Relaxed point defects in Pb3TiO5 (P21)

Each is one defect in a periodic cell, named by the atoms that it adds and removes. Nearby atoms may have rearranged, and its site needn't be the most stable one. Unless it was free, the lattice is the bulk crystal's, which may come from another functional.

One interstitial C atom (CO40Pb24Ti8), loosely relaxed in r2SCAN:
73
Lattice="-0.6707 0 11.2791 10.5827 0 5.5965 -0.3353 10.5599 5.6396" pbc="T T T"
Pb 2.849 0.118 2.539
Pb -0.083 2.798 2.714
O 1.561 3.707 4.425
Pb -0.028 0.055 4.914
O 0.777 8.492 5.264
O 2.924 6.379 5.422
Pb 5.04 5.2 5.583
O 2.011 1.014 5.665
Pb -0.256 10.435 5.831
Ti 2.271 2.81 5.86
Ti 7.739 2.865 5.867
O 7.416 1.087 5.961
O 4.034 3.226 6.156
O 3.291 8.998 6.844
O 6.82 3.641 7.242
O 1.348 3.448 7.307
O -0.402 0.158 7.496
Pb 2.594 0.141 8.157
Pb 7.813 0.086 8.245
O 0.333 10.032 8.158
Pb 5.066 2.75 8.415
Pb 4.956 8.081 8.417
Pb -0.495 2.82 8.507
Pb 2.094 5.337 8.661
Pb 7.544 5.387 8.691
O 9.568 4.613 9.038
O 4.156 4.681 9.004
O 3.202 8.897 9.61
O 8.693 9.022 9.773
O 6.661 3.73 10.059
O 1.182 3.757 10.067
O 0.5 8.536 10.749
O 5.955 8.528 10.702
O 2.575 6.37 10.971
O 8.072 6.406 11.026
Ti 2.277 8.144 11.004
Ti 7.716 8.171 11.066
Pb 4.715 5.16 11.17
Pb 10.167 5.163 11.164
Pb 4.926 10.461 11.341
O 7.066 1.062 11.448
O 1.54 1.111 11.528
Ti 1.904 2.881 11.515
Ti 7.375 2.852 11.507
O 3.688 3.213 11.782
O 9.134 3.247 11.842
O 3.017 8.966 12.479
O 8.406 8.965 12.59
O 6.432 3.56 12.906
O 1.022 3.66 12.924
O 5.464 9.944 13.517
C 0.015 9.893 13.651
Pb 7.495 0.113 13.781
Pb 4.673 2.771 14.094
Pb 4.576 7.999 14.11
Pb 10.018 7.954 14.08
Pb 7.17 5.374 14.343
Pb 1.751 5.407 14.389
O 9.3 4.866 14.616
O 3.832 4.747 14.675
O 2.812 8.891 15.245
O 8.355 8.847 15.361
O 6.353 3.654 15.65
O 5.575 8.508 16.332
O 7.626 6.309 16.652
Ti 7.327 8.09 16.703
Ti 1.899 8.154 16.668
Pb 9.842 5.244 16.812
Pb 4.569 10.492 16.918
O 8.852 3.263 17.392
O 7.804 8.754 18.33
O 5.022 10.078 19.121
Pb 9.493 7.867 19.801

One interstitial C atom (CO40Pb24Ti8, charge -2), loosely relaxed in r2SCAN:
73
Lattice="-0.6707 0 11.2791 10.5827 0 5.5965 -0.3353 10.5599 5.6396" pbc="T T T"
Pb 2.716 0.132 2.571
Pb -0.127 2.716 2.699
O 1.522 3.699 4.444
Pb -0.158 0.046 5.194
O 0.793 8.459 5.243
O 2.93 6.355 5.401
Pb 5.03 5.176 5.557
O 1.957 1.024 5.719
Ti 7.725 2.875 5.83
O 7.37 1.105 5.861
Ti 2.244 2.804 5.877
O 4.02 3.212 6.147
O 3.213 8.957 6.913
O 6.805 3.629 7.216
O 1.334 3.456 7.328
Pb 7.932 0.052 8.075
Pb 2.403 0.174 8.262
Pb -0.494 8.084 8.314
Pb 5.053 2.722 8.411
O 0.317 10.09 8.366
Pb 4.86 8.071 8.465
Pb 7.558 5.413 8.647
Pb 2.064 5.342 8.692
O 9.574 4.635 8.988
O 4.135 4.664 9.003
O 8.544 8.798 9.623
O 3.114 8.936 9.663
O 6.662 3.725 10.013
O 1.21 3.767 10.09
O 5.859 8.47 10.747
Pb -0.451 0.022 10.83
O 7.967 6.282 11.004
O 2.564 6.37 10.998
Ti 7.64 8.069 11.007
O 0.445 8.519 11.009
Pb 4.719 5.198 11.15
Pb 10.139 5.188 11.116
Ti 2.226 8.153 11.08
O 1.644 1.1 11.417
Pb 4.833 10.433 11.381
O 7.016 1.114 11.495
Ti 1.946 2.874 11.507
Ti 7.36 2.89 11.491
O 3.725 3.238 11.789
O 9.129 3.268 11.796
O 8.329 8.836 12.525
O 3.03 8.958 12.524
O 6.438 3.653 12.879
O 1.046 3.547 12.959
O 10.092 0.436 13.074
O 5.503 9.977 13.515
Pb 7.55 0.065 13.796
Pb 4.722 2.77 14.063
Pb 10.058 2.796 14.072
Pb 4.574 8.057 14.118
C -0.173 10.272 14.091
Pb 7.194 5.459 14.335
Pb 1.72 5.355 14.375
O 9.293 4.93 14.615
O 3.81 4.698 14.671
O 8.337 8.781 15.247
O 2.846 8.93 15.321
O 6.358 3.704 15.625
O 5.602 8.524 16.35
Ti 7.368 8.105 16.647
O 7.627 6.305 16.678
Ti 1.899 8.136 16.689
Pb 9.816 5.285 16.8
Pb 4.574 10.48 16.963
O 8.833 3.274 17.381
O 7.964 8.876 18.175
O 5.051 9.991 19.119
Pb 9.736 8.075 19.647

One interstitial C atom (CO40Pb24Ti8, charge -1, atomic moments summing to 0.5 μB), loosely relaxed in r2SCAN:
73
Lattice="-0.6707 0 11.2791 10.5827 0 5.5965 -0.3353 10.5599 5.6396" pbc="T T T"
Pb 2.778 0.116 2.53
Pb -0.075 2.769 2.715
O 1.567 3.708 4.433
Pb -0.087 0.114 5.117
O 0.785 8.397 5.29
O 2.961 6.345 5.439
Pb 5.08 5.187 5.573
Pb -0.187 10.426 5.645
O 1.996 1.036 5.701
O 7.405 1.096 5.935
Ti 2.281 2.823 5.873
Ti 7.741 2.867 5.863
O 4.052 3.225 6.157
O 3.286 8.987 6.86
O 6.829 3.642 7.244
O 1.358 3.462 7.317
O 0.33 10.025 7.966
Pb 7.862 0.079 8.199
Pb 2.472 0.163 8.229
Pb 5.064 2.743 8.414
Pb 4.944 8.091 8.439
Pb -0.471 2.766 8.507
Pb 2.093 5.352 8.674
Pb 7.563 5.395 8.696
O 9.571 4.601 9.045
O 4.154 4.681 9.007
O 3.195 8.924 9.624
O 8.606 8.902 9.728
O 6.664 3.728 10.056
O 1.209 3.762 10.072
O 0.498 8.593 10.741
O 5.899 8.488 10.753
O 2.567 6.392 10.969
Ti 2.262 8.171 11.013
O 8.024 6.338 11.062
Ti 7.669 8.114 11.07
Pb 4.72 5.169 11.164
Pb 10.154 5.168 11.167
O 7.064 1.066 11.446
Pb 4.879 10.448 11.377
O 1.57 1.114 11.504
Ti 7.38 2.849 11.504
Ti 1.927 2.885 11.514
O 3.708 3.219 11.79
O 9.144 3.228 11.833
O 3.009 8.981 12.488
O 8.369 8.927 12.569
O 1.04 3.642 12.932
O 6.442 3.564 12.904
O 10.116 0.247 12.983
O 5.479 9.961 13.538
Pb 7.561 0.081 13.804
C -0.066 10.048 13.814
Pb 10.048 8.024 14.047
Pb 4.695 2.76 14.096
Pb 4.558 8.028 14.105
Pb 7.191 5.387 14.321
Pb 1.758 5.392 14.391
O 9.294 4.827 14.617
O 3.842 4.728 14.674
O 2.789 8.882 15.262
O 8.344 8.857 15.338
O 6.355 3.668 15.649
O 5.575 8.499 16.341
O 7.637 6.303 16.632
Ti 1.91 8.114 16.69
Ti 7.339 8.09 16.684
Pb 9.835 5.251 16.797
Pb 4.585 10.482 16.939
O 8.855 3.263 17.394
O 7.842 8.76 18.29
O 5.061 10.054 19.123
Pb 9.619 7.973 19.761

One interstitial C atom (CO40Pb24Ti8, charge +1, atomic moments summing to 0.6 μB), loosely relaxed in r2SCAN:
73
Lattice="-0.6707 0 11.2791 10.5827 0 5.5965 -0.3353 10.5599 5.6396" pbc="T T T"
Pb 2.871 0.109 2.516
Pb -0.141 2.866 2.729
O 1.532 3.708 4.436
Pb 0.015 0.066 4.839
O 0.77 8.515 5.205
O 2.898 6.373 5.416
Pb 5.03 5.207 5.573
O 2.05 1.009 5.698
O 7.416 1.077 5.931
Ti 2.269 2.813 5.865
Ti 7.724 2.864 5.868
Pb -0.261 10.468 5.854
O 4.026 3.243 6.166
O 3.286 8.985 6.821
O 1.344 3.44 7.316
O 6.823 3.607 7.277
O -0.328 0.108 7.529
Pb 2.759 0.083 8.13
Pb 7.767 0.117 8.241
O 0.337 10.036 8.156
Pb 5.049 2.79 8.433
Pb 4.942 8.053 8.391
Pb -0.491 2.824 8.531
Pb 2.093 5.341 8.665
Pb 7.489 5.378 8.722
O 4.178 4.731 9.014
O 9.616 4.785 8.995
O 3.201 8.869 9.589
O 8.684 9.033 9.796
O 1.173 3.746 10.067
O 6.673 3.699 10.055
O 0.508 8.542 10.736
O 5.943 8.499 10.704
O 2.559 6.346 10.969
O 8.109 6.42 11.003
Ti 2.277 8.126 10.984
Ti 7.703 8.169 11.086
Pb 10.191 5.139 11.218
Pb 4.676 5.177 11.203
Pb 4.944 10.458 11.267
O 7.063 1.032 11.455
O 1.531 1.099 11.526
Ti 7.378 2.822 11.51
Ti 1.882 2.876 11.525
O 3.664 3.219 11.794
O 9.143 3.217 11.798
O 3.035 8.931 12.459
O 8.352 8.961 12.625
O 6.449 3.532 12.917
O 0.993 3.643 12.935
O 5.376 10.009 13.514
C 0.077 9.872 13.644
Pb 7.466 0.107 13.792
Pb 4.664 2.779 14.095
Pb 4.632 7.988 14.102
Pb 9.985 7.954 14.085
Pb 7.167 5.361 14.337
Pb 1.739 5.4 14.381
O 9.306 4.858 14.603
O 3.824 4.761 14.664
O 2.835 8.854 15.22
O 8.379 8.909 15.387
O 6.326 3.673 15.669
O 5.601 8.528 16.322
O 7.652 6.341 16.623
Ti 1.893 8.146 16.645
Ti 7.354 8.118 16.711
Pb 9.838 5.256 16.803
Pb 4.578 10.489 16.926
O 8.832 3.279 17.377
O 7.821 8.74 18.365
O 5.013 10.071 19.137
Pb 9.44 7.801 19.903

One interstitial C atom (CO40Pb24Ti8, charge +3, atomic moments summing to 0.5 μB), loosely relaxed in r2SCAN:
73
Lattice="-0.6707 0 11.2791 10.5827 0 5.5965 -0.3353 10.5599 5.6396" pbc="T T T"
Pb 2.792 0.117 2.493
Pb 0.073 2.173 4.075
O 1.606 3.825 4.451
O 2.955 6.404 5.249
O 0.775 8.497 5.225
O 7.363 1.174 5.711
O 1.737 1.347 5.714
Ti 7.675 2.91 5.777
Ti 2.322 3.035 5.955
O 4.102 3.336 6.211
O 3.3 8.979 6.856
O 6.758 3.641 7.158
O 1.345 3.755 7.336
O 0.312 10.2 7.857
O 9.685 4.04 8.126
Pb 7.842 0.214 8.165
Pb 2.296 0.128 8.334
Pb 4.964 2.779 8.427
Pb -0.368 2.871 8.527
Pb 4.915 8.074 8.5
Pb 7.553 5.224 8.688
Pb 2.136 5.528 8.744
O 4.157 4.723 9.171
O 8.478 8.804 9.647
O 3.076 8.95 9.589
O 6.743 3.565 9.894
O 1.161 3.805 10.061
O 5.803 8.499 10.797
O 0.406 8.414 10.937
Pb -0.408 6.085 11.036
O 7.939 6.32 11.126
O 2.601 6.483 11.143
Ti 7.574 8.11 11.075
Ti 2.251 8.252 11.069
O 1.559 1.11 11.234
Pb 4.583 5.21 11.34
Pb 4.845 10.529 11.338
O 7.136 1.008 11.398
Ti 7.431 2.777 11.403
O 9.278 3.143 11.364
Ti 1.697 2.861 11.497
Pb 10.044 5.323 11.71
O 3.321 3.375 12.092
O 8.301 9.015 12.504
O 2.937 9.178 12.482
O 0.292 3.316 12.831
O 6.484 3.509 12.789
O 5.435 10.134 13.519
O 9.303 4.85 13.823
O -0.057 9.813 13.771
Pb 7.509 0.05 13.891
Pb 10.013 8.225 13.939
Pb 4.725 2.78 14.108
Pb 7.182 5.435 14.127
Pb 4.576 8.161 14.053
Pb 1.834 5.444 14.431
O 3.916 4.773 14.708
O 2.784 8.991 15.263
O 8.351 9.094 15.295
O 6.427 3.753 15.581
O 5.576 8.52 16.296
O 7.847 6.468 16.369
Ti 7.362 8.197 16.564
Ti 1.903 8.181 16.661
Pb 4.458 5.301 16.824
Pb -0.913 10.501 16.918
Pb 4.61 10.479 16.97
O 8.953 3.25 17.286
Pb 9.82 10.234 17.256
O 8.065 8.874 18.142
C 9.593 3.569 18.364
O 5.107 10.005 19.161
Pb 9.632 7.871 19.95

One interstitial Na atom (NaO40Pb24Ti8, charge +1), loosely relaxed in r2SCAN:
73
Lattice="-0.6707 0 11.2791 10.5827 0 5.5965 -0.3353 10.5599 5.6396" pbc="T T T"
Pb 2.724 0.083 2.56
O 1.447 3.745 4.334
O 2.859 6.372 5.346
Pb -0.249 10.473 5.708
O 1.956 1.097 5.76
Ti 2.254 2.872 5.759
Ti 7.639 2.963 5.829
O 7.293 1.192 5.86
O 4.024 3.299 6.002
O 3.295 8.988 6.829
O 1.372 3.562 7.215
O 6.783 3.819 7.221
O 0.303 10.041 7.879
Pb 2.412 0.097 8.175
Pb 7.798 0.227 8.166
Pb -0.409 2.681 8.327
Pb 5.035 2.769 8.29
Pb 10.325 2.893 8.382
Pb 4.887 8.024 8.415
Pb 2.15 5.328 8.584
O 9.377 4.864 9.04
O 4.167 4.658 9.097
Pb 7.179 5.373 9.358
O 3.114 8.8 9.589
O 8.591 8.643 9.652
O 1.213 3.682 9.983
O 6.641 3.369 10.059
O 0.449 8.519 10.737
O 5.905 8.473 10.76
Pb -0.481 5.163 10.875
Ti 2.207 8.114 11.017
O 2.472 6.302 11.074
Ti 7.658 8.105 11.119
Pb 10.187 5.17 11.226
Pb 4.476 5.15 11.339
Pb -0.539 10.507 11.334
Pb 4.874 10.459 11.299
O 7.948 6.299 11.396
O 1.507 1.063 11.515
Ti 1.83 2.829 11.517
O 7.164 0.861 11.567
Ti 7.412 2.645 11.55
O 9.186 3.144 11.708
O 3.585 3.17 11.89
O 2.927 8.983 12.461
O 8.337 9.088 12.499
O 0.846 3.659 12.825
O 6.499 3.39 12.941
O -0.019 10.014 13.533
O 5.401 10.062 13.495
Pb 4.677 2.738 14.149
Pb 7.235 5.356 14.127
Pb -0.819 8.027 14.121
Pb 4.602 8.083 14.08
Pb 9.99 8.125 14.085
Pb 1.717 5.412 14.291
O 9.333 4.666 14.41
O 3.8 4.759 14.536
O 2.805 8.888 15.228
O 8.337 9.114 15.259
O 6.266 3.794 15.642
O 5.577 8.566 16.311
O 7.758 6.514 16.354
O 0.114 8.532 16.389
Ti 1.89 8.155 16.639
Ti 7.376 8.254 16.562
Pb 4.371 5.272 16.704
Pb 4.564 10.479 16.998
O 8.727 3.479 17.37
Na 7.839 5.484 18.241
O 8.038 8.833 18.176
O 5.083 9.985 19.184
Pb 7.195 10.521 19.517

One interstitial Na atom (NaO40Pb24Ti8, charge -1), loosely relaxed in r2SCAN:
73
Lattice="-0.6707 0 11.2791 10.5827 0 5.5965 -0.3353 10.5599 5.6396" pbc="T T T"
Pb 2.713 0.031 2.608
O 1.466 3.854 4.452
Pb 4.965 5.246 5.515
Pb -0.263 10.538 5.73
O 1.77 1.157 5.771
Ti 2.194 2.915 5.838
O 7.254 0.995 5.889
Ti 7.617 2.776 5.958
O 3.989 3.201 6.068
O 3.263 8.932 6.878
O 6.635 3.612 7.286
O 1.369 3.665 7.308
O 0.256 10.05 7.916
Pb 2.43 5.657 8.005
Pb 7.792 0.117 8.195
Pb 2.285 0.285 8.158
Pb -0.428 2.784 8.407
Pb 4.956 8.06 8.418
Pb 4.894 2.809 8.49
Pb 10.38 2.708 8.554
O 9.479 4.769 8.948
Pb 7.313 5.347 8.855
O 4.147 4.784 9.161
O 3.149 8.712 9.632
O 8.551 8.829 9.609
O 1.139 3.38 10.118
O 6.602 3.579 10.052
Pb 0.401 5.559 10.375
O 0.472 8.513 10.793
O 5.865 8.509 10.761
Ti 7.632 8.137 11.033
Pb 10.099 5.213 11.147
O 7.936 6.351 11.088
Ti 2.243 8.174 11.123
Pb 4.585 5.156 11.349
Pb -0.64 10.461 11.329
Pb 4.843 10.491 11.326
Pb 4.86 0.018 11.382
O 7.083 1.017 11.518
Ti 7.375 2.803 11.518
O 2.586 6.433 11.54
O 1.626 0.864 11.579
Ti 1.864 2.668 11.611
O 9.163 3.2 11.627
O 3.63 3.152 11.892
O 8.351 9.014 12.483
O 2.875 9.184 12.507
O 6.486 3.524 12.941
O 0.947 3.347 13.031
O 5.387 10.05 13.515
O -0.092 10.052 13.53
Pb 7.508 0.111 13.856
Pb 9.953 8.088 14.021
Pb 4.721 2.747 14.162
Pb 1.732 5.351 14.175
Pb 4.464 8.149 14.158
O 9.352 4.768 14.345
Pb 7.246 5.356 14.415
O 3.821 4.713 14.614
O 8.204 8.854 15.254
O 2.81 9.23 15.273
O 6.418 3.639 15.691
O 2.29 6.608 16.258
O 0.074 8.591 16.347
O 5.48 8.611 16.383
Ti 1.881 8.321 16.569
O 7.455 6.407 16.725
Ti 7.25 8.173 16.673
O 8.663 2.968 17.699
Na 8.87 5.189 17.94
O 8.005 8.984 18.152
O 5.065 10.074 19.206
Pb 9.673 8.083 19.71

One interstitial Na atom (NaO40Pb24Ti8, atomic moments summing to 0.5 μB), loosely relaxed in r2SCAN:
73
Lattice="-0.6707 0 11.2791 10.5827 0 5.5965 -0.3353 10.5599 5.6396" pbc="T T T"
Pb 2.694 0.077 2.599
Pb -0.153 2.747 2.817
O 1.52 3.75 4.383
O 0.748 8.535 5.122
O 2.867 6.406 5.442
Pb -0.269 10.513 5.717
O 7.261 1.012 5.831
Ti 2.245 2.892 5.83
O 1.861 1.133 5.87
Ti 7.642 2.785 5.903
O 4.027 3.255 6.104
O 3.247 9.001 6.87
O 1.372 3.7 7.241
O 6.727 3.615 7.283
O 0.258 10.048 7.907
Pb 2.31 5.608 8.13
Pb 2.348 0.154 8.22
Pb 7.792 0.154 8.171
Pb -0.377 2.778 8.406
Pb 4.935 2.78 8.43
Pb 4.93 8.09 8.414
O 9.444 4.727 8.966
O 4.18 4.783 9.04
Pb 7.274 5.357 8.96
O 3.117 8.762 9.614
O 8.548 8.812 9.613
O 1.252 3.543 10.035
O 6.574 3.578 10.087
Pb 0.224 5.532 10.539
O 5.86 8.494 10.74
O 0.452 8.498 10.804
Ti 7.628 8.132 11.038
Pb 10.101 5.175 11.138
O 7.945 6.34 11.127
Ti 2.228 8.158 11.089
Pb 4.558 5.159 11.276
O 2.506 6.37 11.337
Pb 4.837 10.476 11.318
Pb 4.85 0.007 11.36
Pb -0.611 10.47 11.372
O 7.058 0.998 11.519
Ti 7.367 2.78 11.535
O 1.537 1.012 11.603
Ti 1.87 2.791 11.571
O 9.152 3.182 11.687
O 3.651 3.166 11.876
O 8.329 9.028 12.48
O 2.913 9.081 12.508
O 0.93 3.634 12.903
O 6.489 3.497 12.964
O 5.383 10.059 13.513
O -0.058 10.021 13.563
Pb 7.513 0.104 13.859
Pb 9.946 8.102 14.015
Pb 4.699 2.766 14.142
Pb 4.559 8.1 14.125
Pb 1.746 5.399 14.322
Pb 7.268 5.363 14.335
O 9.363 4.738 14.419
O 3.829 4.752 14.629
O 8.247 8.954 15.245
O 2.764 8.92 15.252
O 6.338 3.723 15.71
O 5.505 8.634 16.355
O 7.498 6.472 16.597
Ti 7.282 8.236 16.636
Ti 1.862 8.186 16.663
Pb 4.469 5.192 16.778
O 8.707 3.034 17.548
Na 8.566 5.222 18.017
O 8.037 8.992 18.146
O 5.066 10.082 19.181
Pb 9.68 8.067 19.729

One interstitial Li atom (LiO40Pb24Ti8, charge +1), loosely relaxed in r2SCAN:
73
Lattice="-0.6707 0 11.2791 10.5827 0 5.5965 -0.3353 10.5599 5.6396" pbc="T T T"
Pb 2.72 0.122 2.564
O 1.461 3.735 4.319
O 0.765 8.521 5.129
O 2.861 6.364 5.371
Pb -0.254 10.476 5.726
O 1.897 1.125 5.835
Ti 2.23 2.891 5.789
Ti 7.671 2.897 5.849
O 7.346 1.131 5.997
O 4.003 3.281 6.077
O 3.254 8.986 6.865
O 1.314 3.653 7.185
O 6.853 3.813 7.22
O 0.293 10.056 7.915
Pb 2.405 0.106 8.199
Pb 7.842 0.089 8.28
Pb -0.417 2.752 8.33
Pb 5.078 2.785 8.323
Pb 10.384 2.862 8.365
Pb 4.868 8.064 8.437
Pb 2.159 5.367 8.593
O 9.397 4.861 8.867
O 4.191 4.692 9.036
Pb 7.24 5.503 9.148
O 8.569 8.751 9.632
O 3.121 8.883 9.629
O 1.232 3.692 9.965
O 6.617 3.574 10.061
O 0.449 8.501 10.756
O 5.905 8.5 10.801
Pb -0.473 5.214 10.97
O 2.515 6.338 11.034
Ti 2.221 8.137 11.033
Pb 10.175 5.201 11.122
Ti 7.67 8.136 11.099
Pb 4.56 5.163 11.272
O 7.97 6.33 11.26
Pb -0.568 10.468 11.355
Pb 4.889 10.456 11.391
O 1.53 1.073 11.495
Ti 1.867 2.838 11.485
Ti 7.382 2.79 11.528
O 7.081 1.015 11.552
O 9.167 3.217 11.685
O 3.631 3.189 11.83
O 2.935 8.981 12.502
O 8.395 9.046 12.51
O 0.89 3.654 12.812
O 6.488 3.55 12.936
O -0.015 10.023 13.536
O 5.427 10.002 13.576
Pb 7.509 0.051 13.869
Pb 4.673 2.74 14.092
Pb 4.576 8.042 14.119
Pb 10.048 8.075 14.058
Pb 7.207 5.34 14.278
Pb 1.735 5.408 14.291
O 9.309 4.716 14.494
O 3.801 4.727 14.585
O 8.259 8.771 15.267
O 2.799 8.882 15.267
O 6.28 3.681 15.643
O 5.59 8.446 16.429
Ti 1.872 8.146 16.667
Ti 7.372 8.081 16.714
Pb 4.353 5.242 16.759
O 7.748 6.312 16.87
Pb 4.59 10.439 16.976
O 8.745 3.461 17.389
Li 7.929 5.042 18.236
O 8.072 8.99 18.15
O 5.085 10.01 19.175
Pb 9.713 8.04 19.704

One interstitial Li atom (LiO40Pb24Ti8, charge -1), loosely relaxed in r2SCAN:
73
Lattice="-0.6707 0 11.2791 10.5827 0 5.5965 -0.3353 10.5599 5.6396" pbc="T T T"
Pb 2.752 0.001 2.578
O 1.387 3.841 4.439
Pb -0.226 10.493 5.726
O 1.735 1.205 5.858
Ti 2.127 2.97 5.867
O 7.343 1.029 5.988
Ti 7.609 2.833 5.979
O 3.916 3.268 6.095
O 3.319 8.918 6.833
O 6.593 3.621 7.3
O 1.303 3.765 7.317
O 0.298 10.023 7.91
Pb 7.845 0.055 8.231
Pb 2.302 0.265 8.163
Pb 2.286 5.746 8.156
Pb -0.447 2.824 8.41
Pb 4.969 8.038 8.389
Pb 10.359 2.766 8.467
Pb 4.839 2.865 8.517
O 9.491 4.855 8.798
Pb 7.308 5.397 8.779
O 4.095 4.853 9.15
O 3.12 8.622 9.587
O 8.568 8.854 9.592
O 6.561 3.652 10.05
O 1.087 3.36 10.154
Pb 0.284 5.51 10.583
O 0.473 8.505 10.821
O 5.88 8.544 10.767
O 7.926 6.366 11.032
Ti 7.649 8.152 11.013
Pb 10.102 5.256 11.054
Ti 2.247 8.158 11.121
Pb 4.602 5.183 11.332
Pb -0.625 10.465 11.328
Pb 4.9 10.517 11.355
O 1.691 0.821 11.549
O 7.073 1.085 11.524
Ti 7.361 2.872 11.503
Ti 1.911 2.627 11.585
O 9.144 3.271 11.572
O 2.58 6.435 11.617
O 3.682 3.137 11.804
O 2.928 9.219 12.449
O 8.392 8.991 12.476
O 6.506 3.593 12.96
O 1.051 3.254 13.06
O 5.422 10.041 13.531
O -0.075 10.05 13.513
Pb 7.509 0.133 13.828
Pb 10.011 8.033 14.015
Pb 4.702 2.748 14.094
Pb 1.705 5.341 14.15
Pb 4.493 8.119 14.109
O 9.315 4.783 14.445
Pb 7.221 5.345 14.487
O 3.799 4.701 14.579
O 2.808 9.129 15.226
O 8.227 8.679 15.252
O 6.323 3.626 15.71
O 2.271 6.531 16.271
O 0.091 8.559 16.35
O 5.539 8.493 16.389
Ti 1.895 8.259 16.559
Ti 7.308 8.063 16.719
Pb 4.266 5.23 16.762
O 7.583 6.309 16.975
Pb 4.57 10.5 16.97
O 8.643 3.221 17.65
Li 8.721 5.101 17.954
O 8.024 9.026 18.12
O 5.082 10.062 19.165
Pb 9.67 8.069 19.666

One interstitial Li atom (LiO40Pb24Ti8, atomic moments summing to 0.5 μB), loosely relaxed in r2SCAN:
73
Lattice="-0.6707 0 11.2791 10.5827 0 5.5965 -0.3353 10.5599 5.6396" pbc="T T T"
Pb 2.727 0.055 2.589
O 1.461 3.768 4.352
O 0.76 8.531 5.113
O 2.873 6.4 5.348
Pb -0.247 10.482 5.731
Ti 2.187 2.93 5.819
O 1.813 1.169 5.881
Ti 7.638 2.847 5.931
O 7.348 1.052 5.961
O 3.964 3.274 6.107
O 3.278 8.974 6.85
O 1.313 3.755 7.222
O 6.672 3.649 7.281
O 0.287 10.03 7.921
Pb 7.844 0.068 8.233
Pb 2.355 0.159 8.198
Pb 10.415 2.804 8.349
Pb 2.216 5.61 8.258
Pb -0.409 2.804 8.367
Pb 4.931 8.071 8.412
Pb 4.91 2.811 8.451
O 9.449 4.824 8.793
Pb 7.265 5.416 8.861
O 4.133 4.808 9.049
O 3.093 8.709 9.595
O 8.567 8.848 9.607
O 1.211 3.516 10.026
O 6.562 3.642 10.057
Pb 0.088 5.442 10.704
O 0.445 8.486 10.818
O 5.884 8.526 10.753
Pb 10.105 5.231 11.033
Ti 7.654 8.145 11.028
O 7.95 6.355 11.064
Ti 2.222 8.137 11.095
Pb 4.57 5.186 11.269
Pb -0.608 10.47 11.35
O 2.482 6.356 11.382
Pb 4.897 10.492 11.365
O 7.041 1.084 11.546
Ti 1.911 2.751 11.524
Ti 7.353 2.865 11.517
O 1.596 0.969 11.571
O 9.14 3.259 11.626
O 3.69 3.157 11.798
O 8.382 8.996 12.486
O 2.94 9.099 12.48
O 0.992 3.565 12.886
O 6.493 3.613 12.956
O -0.049 10.036 13.53
O 5.422 10.027 13.545
Pb 7.502 0.134 13.85
Pb 10.013 8.047 14.028
Pb 4.703 2.761 14.087
Pb 4.565 8.072 14.115
Pb 1.735 5.398 14.26
Pb 7.238 5.364 14.436
O 9.334 4.754 14.478
O 3.805 4.725 14.605
O 2.785 8.925 15.237
O 8.24 8.74 15.257
O 6.3 3.669 15.698
O 5.556 8.495 16.402
Ti 1.875 8.177 16.638
Ti 7.332 8.098 16.718
Pb 4.367 5.207 16.777
O 7.65 6.34 16.927
Pb 4.565 10.49 16.974
O 8.685 3.291 17.528
Li 8.512 5.107 18.07
O 8.04 9.044 18.133
O 5.074 10.064 19.169
Pb 9.671 8.073 19.69
